Relaxed crystal structures

Er4Ir7Ga6 (Im-3m), relaxed in r2SCAN:
{"group": "Im-3m", "cell": {"a": 8.313}, "sites": [["Er", "8c", 0.25, 0.25, 0.25], ["Ir", "2a", 0, 0, 0], ["Ir", "12d", 0.25, 0, 0.5], ["Ga", "12e", 0.3132, 0, 0]]}

ErIrB4 (Pbam), relaxed in r2SCAN:
{"group": "Pbam", "cell": {"a": 5.931, "b": 11.518, "c": 3.543}, "sites": [["Er", "4g", 0.1321, 0.1487, 0], ["Ir", "4g", 0.1454, 0.4029, 0], ["B", "4h", 0.292, 0.3122, 0.5], ["B", "4h", 0.364, 0.4698, 0.5], ["B", "4h", 0.3873, 0.0468, 0.5], ["B", "4h", 0.4761, 0.1923, 0.5]]}

TaIr6Ga (Fm-3m), relaxed in r2SCAN:
{"group": "Fm-3m", "cell": {"a": 7.747}, "sites": [["Ta", "4a", 0, 0, 0], ["Ga", "4b", 0.5, 0.5, 0.5], ["Ir", "24d", 0, 0.25, 0.25]]}

ErTaIr6 (P4/mmm), relaxed in r2SCAN:
{"group": "P4/mmm", "cell": {"a": 3.95, "c": 7.907}, "sites": [["Er", "1a", 0, 0, 0], ["Ta", "1b", 0, 0, 0.5], ["Ir", "1c", 0.5, 0.5, 0], ["Ir", "1d", 0.5, 0.5, 0.5], ["Ir", "4i", 0, 0.5, 0.2627]]}

ErZrIr6 (P4/mmm), relaxed in r2SCAN:
{"group": "P4/mmm", "cell": {"a": 3.98, "c": 7.96}, "sites": [["Er", "1a", 0, 0, 0], ["Zr", "1b", 0, 0, 0.5], ["Ir", "1c", 0.5, 0.5, 0], ["Ir", "1d", 0.5, 0.5, 0.5], ["Ir", "4i", 0, 0.5, 0.256]]}

Ir2GaAl (P4/mmm), relaxed in PBEsol:
{"group": "P4/mmm", "cell": {"a": 3.004, "c": 6.008}, "sites": [["Al", "1a", 0, 0, 0], ["Ga", "1b", 0, 0, 0.5], ["Ir", "2h", 0.5, 0.5, 0.2479]]}

Ti2Ir5Ga (P4/mmm), relaxed in r2SCAN:
{"group": "P4/mmm", "cell": {"a": 5.555, "c": 3.709}, "sites": [["Ga", "1a", 0, 0, 0], ["Ir", "1c", 0.5, 0.5, 0], ["Ti", "2f", 0, 0.5, 0], ["Ir", "4k", 0.2494, 0.2494, 0.5]]}

Er2RuIr (Fm-3m), relaxed in r2SCAN:
{"group": "Fm-3m", "cell": {"a": 6.707}, "sites": [["Er", "8c", 0.25, 0.25, 0.25], ["Ru", "4a", 0, 0, 0], ["Ir", "4b", 0.5, 0.5, 0.5]]}

Ti6IrGa (Pm-3), relaxed in PBEsol:
{"group": "Pm-3", "cell": {"a": 4.978}, "sites": [["Ir", "1a", 0, 0, 0], ["Ga", "1b", 0.5, 0.5, 0.5], ["Ti", "6f", 0.245, 0, 0.5]]}

ErTaIr6 (P4/mmm), relaxed in r2SCAN:
{"group": "P4/mmm", "cell": {"a": 5.603, "c": 3.93}, "sites": [["Er", "1a", 0, 0, 0], ["Ta", "1c", 0.5, 0.5, 0], ["Ir", "2f", 0, 0.5, 0], ["Ir", "4k", 0.2605, 0.2605, 0.5]]}

ErPt6Ga (P4/mmm), relaxed in r2SCAN:
{"group": "P4/mmm", "cell": {"a": 4.013, "c": 7.898}, "sites": [["Er", "1a", 0, 0, 0], ["Ga", "1b", 0, 0, 0.5], ["Pt", "1c", 0.5, 0.5, 0], ["Pt", "1d", 0.5, 0.5, 0.5], ["Pt", "4i", 0, 0.5, 0.2626]]}

ErIr2Pt (P4/mmm), relaxed in PBEsol:
{"group": "P4/mmm", "cell": {"a": 3.997, "c": 3.994}, "sites": [["Er", "1a", 0, 0, 0], ["Pt", "1c", 0.5, 0.5, 0], ["Ir", "2e", 0, 0.5, 0.5]]}

ErIr3B2 (P6/mmm), relaxed in r2SCAN:
{"group": "P6/mmm", "cell": {"a": 5.426, "c": 3.115}, "sites": [["Er", "1a", 0, 0, 0], ["B", "2c", "1/3", "2/3", 0], ["Ir", "3g", 0.5, 0, 0.5]]}

Er2Ir6B (Fm-3m), relaxed in PBEsol:
{"group": "Fm-3m", "cell": {"a": 8.114}, "sites": [["Er", "8c", 0.25, 0.25, 0.25], ["B", "4a", 0, 0, 0], ["Ir", "24e", 0.2589, 0, 0]]}

Er2Ta3Ir15 (P4/mmm), relaxed in r2SCAN:
{"group": "P4/mmm", "cell": {"a": 3.94, "c": 19.714}, "sites": [["Ta", "1a", 0, 0, 0], ["Er", "2g", 0, 0, 0.2008], ["Ta", "2g", 0, 0, 0.3999], ["Ir", "1c", 0.5, 0.5, 0], ["Ir", "2h", 0.5, 0.5, 0.201], ["Ir", "2h", 0.5, 0.5, 0.4027], ["Ir", "4i", 0, 0.5, 0.0955], ["Ir", "4i", 0, 0.5, 0.307], ["Ir", "2e", 0, 0.5, 0.5]]}
